Relaxed structures from a DFT study of Si(OEt)4 adsorbed on bare anatase TiO2(101)

They can include metastable forms and reference structures, such as a clean host or a free molecule. Learned potentials proposed many of the starting structures, and made any amorphous part.

A slab (C8H20O164SiTi80), relaxed in r2SCAN+rVV10 with the first 60 atoms held:
273
Lattice="15.2732 0 0 -6.3596 12.6643 0 0 0 37" pbc="T T F"
O 1.022 1.132 5
O 8.659 1.132 5
O -1.777 3.665 5
O 5.859 3.665 5
O 3.06 6.198 5
O 10.697 6.198 5
O 0.261 8.731 5
O 7.897 8.731 5
O -2.538 11.264 5
O 5.098 11.264 5
O 3.832 1.424 5.66
O 11.469 1.424 5.66
O 1.033 3.957 5.66
O 8.669 3.957 5.66
O -1.767 6.49 5.66
O 5.87 6.49 5.66
O 3.071 9.023 5.66
O 10.707 9.023 5.66
O 0.272 11.556 5.66
O 7.908 11.556 5.66
Ti 2.092 2.314 5.878
Ti 9.729 2.314 5.878
Ti -0.707 4.847 5.878
Ti 6.929 4.847 5.878
Ti -3.506 7.38 5.878
Ti 4.13 7.38 5.878
Ti 1.331 9.913 5.878
Ti 8.968 9.913 5.878
Ti -1.468 12.445 5.878
Ti 6.168 12.445 5.878
Ti 0.23 0.257 6.408
Ti 7.866 0.257 6.408
O 6.208 1.238 6.402
O 13.845 1.238 6.402
Ti 5.067 2.79 6.408
Ti 12.704 2.79 6.408
O 3.409 3.77 6.402
O 11.046 3.77 6.402
Ti 2.268 5.323 6.408
Ti 9.905 5.323 6.408
O 0.61 6.303 6.402
O 8.247 6.303 6.402
Ti -0.531 7.856 6.408
Ti 7.105 7.856 6.408
O -2.189 8.836 6.402
O 5.447 8.836 6.402
Ti -3.331 10.389 6.408
Ti 4.306 10.389 6.408
O -4.988 11.369 6.402
O 2.648 11.369 6.402
O 1.455 1.611 7.378
O 9.092 1.611 7.378
O -1.344 4.144 7.378
O 6.293 4.144 7.378
O 3.494 6.676 7.378
O 11.13 6.676 7.378
O 0.694 9.209 7.378
O 8.331 9.209 7.378
O -2.105 11.742 7.378
O 5.532 11.742 7.378
O 4.783 2.47 8.449
O 12.418 2.474 8.447
O 1.984 5.007 8.448
O 9.62 5.005 8.447
O 6.82 7.538 8.448
O 4.018 10.072 8.449
O 8.858 12.606 8.446
O -0.814 7.541 8.452
O -3.614 10.074 8.45
O 1.217 12.6 8.464
Ti 1.118 1.237 9.32
Ti 8.74 1.222 9.314
Ti -1.683 3.768 9.319
Ti 5.956 3.768 9.321
Ti 3.157 6.303 9.321
Ti 10.79 6.3 9.32
Ti 0.357 8.836 9.322
Ti 7.991 8.836 9.32
Ti -2.441 11.369 9.321
Ti 5.19 11.368 9.321
O 2.785 0.266 9.385
O 10.414 0.264 9.386
O -0.014 2.8 9.383
O 7.619 2.792 9.388
O 4.823 5.332 9.383
O 12.459 5.333 9.387
O 2.022 7.865 9.385
O 9.66 7.865 9.385
O -0.776 10.398 9.389
O 6.858 10.397 9.384
O 5.19 0.11 9.937
O 12.824 0.112 9.92
O 2.392 2.645 9.925
O 10.026 2.644 9.919
O -0.407 5.18 9.921
O 7.229 5.175 9.923
O -3.208 7.711 9.922
O 4.429 7.711 9.927
O 1.628 10.243 9.935
O 9.267 10.245 9.918
Ti 4.046 1.663 9.989
Ti 11.676 1.663 9.987
Ti 1.246 4.197 9.985
Ti 8.887 4.188 9.988
Ti -1.554 6.728 9.989
Ti 6.087 6.724 9.987
Ti -4.353 9.259 9.986
Ti 3.285 9.259 9.99
Ti 0.476 11.782 10.031
Ti 8.12 11.794 9.983
O 0.402 0.45 10.841
O 5.24 2.983 10.845
O 12.877 2.981 10.84
O 2.443 5.516 10.844
O 10.074 5.513 10.841
O 7.278 8.049 10.843
O -3.147 10.578 10.85
O 4.476 10.581 10.845
O 8.037 0.445 10.859
O -0.36 8.06 10.852
O 11.395 1.35 11.95
O 0.962 3.886 11.947
O -1.829 6.419 11.949
O 10.64 8.952 11.946
O 7.843 11.477 11.946
O 3.769 1.344 11.953
O 8.602 3.874 11.955
O 5.802 6.412 11.952
O 2.992 8.95 11.956
O 0.195 11.467 12.004
Ti 0.118 0.139 12.804
Ti 7.743 0.122 12.795
Ti 4.964 2.668 12.809
Ti 12.592 2.667 12.803
Ti 2.164 5.202 12.806
Ti 9.789 5.197 12.806
Ti -0.632 7.742 12.809
Ti 6.99 7.737 12.808
Ti -3.434 10.275 12.802
Ti 4.194 10.27 12.809
O 6.618 1.684 12.876
O 14.249 1.686 12.868
O 3.813 4.215 12.878
O 11.45 4.221 12.86
O 8.648 6.75 12.866
O 1.016 6.758 12.874
O -1.78 9.29 12.911
O 5.849 9.283 12.87
O -4.58 11.818 12.871
O 3.046 11.818 12.884
O 1.384 1.536 13.396
O 9.018 1.531 13.434
O -1.417 4.066 13.407
O 6.222 4.064 13.406
O 3.425 6.596 13.405
O 11.056 6.599 13.393
O 8.256 9.131 13.408
O 5.46 11.665 13.395
Ti 3.047 0.565 13.477
Ti 10.679 0.565 13.482
Ti 0.249 3.098 13.47
Ti 7.893 3.087 13.488
Ti -2.556 5.624 13.461
Ti 5.092 5.623 13.478
Ti 2.295 8.158 13.485
Ti 9.918 8.154 13.46
O 0.617 9.127 13.468
Ti 7.123 10.696 13.471
O -2.181 11.657 13.454
Ti -0.533 10.671 13.604
O 4.241 1.85 14.349
O 11.856 1.872 14.341
O 1.425 4.39 14.341
O -1.384 6.925 14.345
O 6.263 6.923 14.348
O -4.176 9.448 14.34
O 3.471 9.455 14.348
O 8.291 11.995 14.339
O 9.064 4.392 14.35
O 0.67 12.014 14.38
O 2.687 0.225 15.408
O 10.395 0.174 15.419
O -0.078 2.716 15.415
O 7.523 2.758 15.434
O 4.756 5.256 15.423
O 12.377 5.263 15.398
O 1.994 7.763 15.424
O 9.594 7.783 15.401
O 6.779 10.326 15.416
O -0.815 10.375 15.558
Ti -4.475 9.189 16.341
Ti 0.421 11.708 16.321
O 5.596 0.559 16.446
O 13.232 0.578 16.375
Ti 3.943 1.551 16.381
Ti 11.575 1.557 16.378
O 2.81 3.107 16.367
O 10.433 3.107 16.388
Ti 1.153 4.065 16.384
Ti 8.775 4.086 16.395
O 0.011 5.612 16.369
O 7.643 5.637 16.394
Ti -1.618 6.601 16.352
Ti 5.984 6.613 16.39
O -2.772 8.195 16.449
O 4.844 8.162 16.392
Ti 3.186 9.147 16.392
O 2.069 10.707 16.367
O 9.646 10.704 16.364
Ti 7.993 11.688 16.384
Ti -0.727 2.027 16.916
Ti 6.918 2.028 16.94
Ti 4.123 4.555 16.926
Ti 11.755 4.565 16.903
Ti 1.339 7.077 16.923
Ti 8.966 7.097 16.91
Ti 6.157 9.615 16.919
Ti -4.302 12.176 16.905
Ti 3.377 12.151 16.928
O 8.02 0.424 17.02
O -3.253 10.556 17.044
O 12.815 2.922 17.132
O 10.019 5.454 17.147
O -0.389 7.947 17.084
O 7.221 7.979 17.14
Ti -1.558 9.54 17.129
O 0.314 0.377 17.154
O 5.167 2.914 17.158
O 2.379 5.43 17.164
O 4.425 10.499 17.159
O 3.114 0.706 17.778
O 10.804 0.687 17.793
O 0.36 3.197 17.795
O 7.996 3.208 17.812
O -2.423 5.73 17.768
O 5.194 5.741 17.801
O 2.383 8.282 17.8
O 10.02 8.302 17.77
O 7.217 10.81 17.796
O -0.211 10.844 17.912
H 2.403 11.7 18.943
O -1.695 9.572 19.046
H -3.6 8.861 19.377
Si -0.539 11.022 19.587
H 8.856 1.464 19.682
H -2.07 6.925 19.68
H 4.713 1.258 19.8
O 0.599 12.277 19.779
C -2.666 8.984 19.931
C 1.973 12.05 19.913
O -1.888 11.876 19.957
H 2.32 0.742 20.251
C 9.024 0.644 20.381
C 4.436 0.508 20.549
H 10.1 0.486 20.471
C -2.176 7.662 20.475
H 2.178 11.213 20.589
H -2.835 9.713 20.726
O 0.019 9.977 20.739
H -1.22 7.792 20.977
C 3.042 0.768 21.068
H -2.906 7.279 21.193
H 5.17 0.571 21.36
H 8.625 0.932 21.356
H 2.991 1.752 21.539
H 2.759 0.017 21.808
C 0.33 10.384 22.068
H 0.663 11.428 22.089
H 1.163 9.762 22.409
H -1.691 10.856 22.656
H -1.214 9.183 22.986
C -0.868 10.217 22.983
H -0.603 10.495 24.005

A slab (C8H20O164SiTi80), relaxed in r2SCAN+rVV10 with the first 60 atoms held:
273
Lattice="15.2732 0 0 -6.3596 12.6643 0 0 0 37" pbc="T T F"
O 1.022 1.132 5
O 8.659 1.132 5
O -1.777 3.665 5
O 5.859 3.665 5
O 3.06 6.198 5
O 10.697 6.198 5
O 0.261 8.731 5
O 7.897 8.731 5
O -2.538 11.264 5
O 5.098 11.264 5
O 3.832 1.424 5.66
O 11.469 1.424 5.66
O 1.033 3.957 5.66
O 8.669 3.957 5.66
O -1.767 6.49 5.66
O 5.87 6.49 5.66
O 3.071 9.023 5.66
O 10.707 9.023 5.66
O 0.272 11.556 5.66
O 7.908 11.556 5.66
Ti 2.092 2.314 5.878
Ti 9.729 2.314 5.878
Ti -0.707 4.847 5.878
Ti 6.929 4.847 5.878
Ti -3.506 7.38 5.878
Ti 4.13 7.38 5.878
Ti 1.331 9.913 5.878
Ti 8.968 9.913 5.878
Ti -1.468 12.445 5.878
Ti 6.168 12.445 5.878
Ti 0.23 0.257 6.408
Ti 7.866 0.257 6.408
O 6.208 1.238 6.402
O 13.845 1.238 6.402
Ti 5.067 2.79 6.408
Ti 12.704 2.79 6.408
O 3.409 3.77 6.402
O 11.046 3.77 6.402
Ti 2.268 5.323 6.408
Ti 9.905 5.323 6.408
O 0.61 6.303 6.402
O 8.247 6.303 6.402
Ti -0.531 7.856 6.408
Ti 7.105 7.856 6.408
O -2.189 8.836 6.402
O 5.447 8.836 6.402
Ti -3.331 10.389 6.408
Ti 4.306 10.389 6.408
O -4.988 11.369 6.402
O 2.648 11.369 6.402
O 1.455 1.611 7.378
O 9.092 1.611 7.378
O -1.344 4.144 7.378
O 6.293 4.144 7.378
O 3.494 6.676 7.378
O 11.13 6.676 7.378
O 0.694 9.209 7.378
O 8.331 9.209 7.378
O -2.105 11.742 7.378
O 5.532 11.742 7.378
O 4.785 2.474 8.447
O 1.985 5.007 8.445
O -0.813 7.541 8.45
O -3.615 10.075 8.45
O 4.02 10.073 8.448
O 8.857 12.606 8.446
O 12.415 2.474 8.451
O 9.617 5.001 8.459
O 6.823 7.537 8.451
O 1.22 12.6 8.462
Ti 1.114 1.24 9.32
Ti 8.741 1.224 9.3
Ti -1.687 3.769 9.321
Ti 5.962 3.768 9.318
Ti 3.163 6.301 9.319
Ti 10.779 6.291 9.322
Ti 0.361 8.832 9.319
Ti 7.992 8.837 9.322
Ti -2.445 11.369 9.319
Ti 5.193 11.373 9.32
O 2.782 0.265 9.384
O 10.414 0.266 9.388
O -0.017 2.801 9.382
O 7.622 2.793 9.389
O 4.827 5.332 9.384
O 12.455 5.333 9.387
O 2.026 7.865 9.384
O 9.659 7.864 9.388
O -0.775 10.396 9.386
O 6.86 10.399 9.382
O 5.19 0.11 9.923
O 12.823 0.113 9.925
O 2.39 2.646 9.923
O 10.026 2.644 9.932
O -0.409 5.181 9.917
O 7.231 5.173 9.931
O -3.208 7.711 9.919
O 4.432 7.71 9.93
O 1.63 10.242 9.932
O 9.268 10.245 9.922
Ti 4.043 1.661 9.982
Ti 11.677 1.666 9.995
Ti 1.243 4.199 9.982
Ti 8.887 4.184 10.02
Ti -1.56 6.729 9.986
Ti 6.091 6.725 9.992
Ti -4.35 9.255 9.989
Ti 3.288 9.259 9.988
Ti 0.466 11.771 10.034
Ti 8.122 11.793 9.984
O 0.396 0.455 10.84
O 5.247 2.982 10.843
O 12.874 2.985 10.846
O 2.444 5.516 10.839
O -0.361 8.061 10.848
O 7.28 8.052 10.846
O -3.142 10.577 10.849
O 4.484 10.582 10.844
O 8.035 0.454 10.852
O 10.073 5.511 10.854
O 3.778 1.338 11.938
O 0.962 3.893 11.945
O -1.829 6.421 11.945
O 10.646 8.953 11.947
O 11.398 1.352 11.962
O 8.595 3.873 11.991
O 5.815 6.409 11.957
O 3.002 8.956 11.952
O 0.195 11.473 11.995
O 7.842 11.481 11.95
Ti 7.753 0.136 12.746
Ti 0.112 0.149 12.805
Ti 4.977 2.674 12.794
Ti 12.587 2.672 12.815
Ti 2.174 5.202 12.8
Ti 9.774 5.185 12.826
Ti -0.622 7.737 12.799
Ti 6.998 7.739 12.814
Ti -3.438 10.283 12.805
Ti 4.204 10.28 12.805
O 6.619 1.683 12.898
O 14.244 1.691 12.875
O 3.825 4.225 12.862
O 11.445 4.222 12.876
O 1.026 6.761 12.864
O 8.651 6.752 12.877
O -1.777 9.29 12.919
O 5.854 9.287 12.876
O -4.58 11.825 12.857
O 3.058 11.829 12.867
O 1.381 1.545 13.38
O 9.021 1.534 13.445
O -1.419 4.071 13.409
O 6.223 4.056 13.443
O 3.435 6.601 13.392
O 11.06 6.604 13.395
O 8.261 9.133 13.412
O 5.464 11.668 13.409
Ti 3.042 0.571 13.457
Ti 10.68 0.568 13.492
Ti 0.249 3.109 13.469
Ti -2.56 5.632 13.463
Ti 5.098 5.626 13.482
Ti 2.302 8.161 13.475
Ti 9.928 8.155 13.466
O 0.625 9.126 13.454
Ti 7.13 10.698 13.476
O -2.179 11.661 13.461
Ti 7.893 3.08 13.568
Ti -0.547 10.647 13.62
O 4.207 1.88 14.321
O 1.428 4.399 14.338
O -1.368 6.922 14.334
O -4.185 9.471 14.337
O 3.471 9.469 14.346
O 8.296 12.005 14.345
O 11.855 1.878 14.359
O 9.067 4.399 14.383
O 6.276 6.923 14.355
O 0.709 12.009 14.351
O 2.675 0.245 15.388
O 10.392 0.177 15.431
O -0.077 2.728 15.416
O 4.747 5.282 15.423
O 12.382 5.29 15.406
O 2.027 7.754 15.41
O 9.616 7.788 15.409
O 6.796 10.332 15.423
O 7.563 2.733 15.511
O -0.758 10.38 15.567
Ti 0.429 11.726 16.194
O 5.638 0.623 16.279
Ti 3.977 1.572 16.329
Ti -1.614 6.66 16.338
O 13.238 0.588 16.399
Ti 11.576 1.572 16.398
O 2.805 3.115 16.364
O 10.441 3.117 16.427
Ti 1.153 4.079 16.384
Ti 8.762 4.059 16.442
O 0.013 5.633 16.377
O 7.653 5.635 16.425
Ti 6.002 6.609 16.398
O -2.745 8.249 16.392
O 4.861 8.166 16.395
Ti 3.201 9.141 16.374
Ti -4.443 9.195 16.352
O 2.047 10.687 16.392
O 9.666 10.725 16.371
Ti 8.011 11.695 16.394
Ti -0.725 2.041 16.916
Ti 4.114 4.564 16.916
Ti 11.77 4.604 16.919
Ti 1.339 7.085 16.902
Ti 8.992 7.102 16.92
Ti 6.173 9.616 16.92
Ti 3.381 12.147 16.932
Ti -4.29 12.2 16.892
O -0.348 8 17.026
O 8.031 0.384 17.072
Ti 6.905 1.984 17.064
O 5.167 2.932 17.126
O 12.821 2.941 17.142
O 7.236 7.983 17.146
O -3.24 10.582 17.081
O 0.331 0.397 17.164
O 2.378 5.434 17.172
O 10.031 5.465 17.17
O 4.427 10.495 17.161
Ti -1.575 9.56 17.293
O 3.201 0.684 17.752
O 10.797 0.684 17.81
O 0.36 3.212 17.799
O 5.2 5.734 17.805
O -2.418 5.793 17.77
O 2.397 8.281 17.794
O 10.053 8.309 17.776
O 7.228 10.814 17.804
O 7.997 3.214 17.882
O -0.412 11.184 17.96
H 2.169 10.507 18.834
O 6.258 0.983 19.046
O -1.833 9.082 18.964
Si -0.281 12.002 19.369
H 5.97 3.721 19.479
H -3.869 11.108 19.455
H 2.826 12.059 19.472
H -0.567 6.732 19.551
C 2.283 11.133 19.724
H 3.576 0.683 19.945
H 0.504 8.126 19.873
C 6.537 1.783 20.247
H 7.603 2.02 20.229
H 4.635 2.794 20.199
C -0.387 7.588 20.206
C -1.59 8.511 20.227
O 0.995 11.479 20.223
C 5.697 3.034 20.278
H 4.047 10.127 20.399
C -3.898 11.577 20.442
O -1.501 11.782 20.391
H -2.495 7.963 20.512
H -4.832 12.132 20.552
C -2.714 12.498 20.625
C 3.053 10.373 20.777
H -1.441 9.332 20.936
H 2.538 9.444 21.024
H 6.338 1.158 21.121
H 5.863 3.543 21.23
H -0.203 7.212 21.214
H -3.888 10.769 21.176
H 3.685 0.208 21.653
H 3.16 10.97 21.683

The free adsorbate (C8H20O4Si), relaxed in r2SCAN+rVV10:
33
C8H20O4Si
Si -0.149 -0.163 -0.358
C 2.272 2.575 1.147
C 1.637 1.796 0.02
O 0.751 0.823 0.574
H 2.829 1.907 1.806
H 1.509 3.08 1.74
H 2.958 3.325 0.751
H 2.403 1.294 -0.582
H 1.081 2.465 -0.647
C 2.974 -1.621 -0.556
C 1.592 -2.128 -0.913
O 0.741 -1.076 -1.366
H 3.622 -2.457 -0.284
H 3.42 -1.102 -1.406
H 2.928 -0.935 0.29
H 1.649 -2.853 -1.729
H 1.14 -2.632 -0.05
C -2.428 -2.76 1.55
C -1.886 -2.065 0.323
O -0.96 -1.058 0.734
H -1.618 -3.223 2.114
H -2.932 -2.044 2.2
H -3.142 -3.534 1.264
H -1.384 -2.782 -0.338
H -2.699 -1.606 -0.252
C -1.871 2.835 -0.58
C -2.258 1.405 -0.894
O -1.145 0.643 -1.359
H -1.414 3.305 -1.452
H -2.755 3.411 -0.3
H -1.163 2.871 0.25
H -2.697 0.929 -0.008
H -3.006 1.378 -1.69
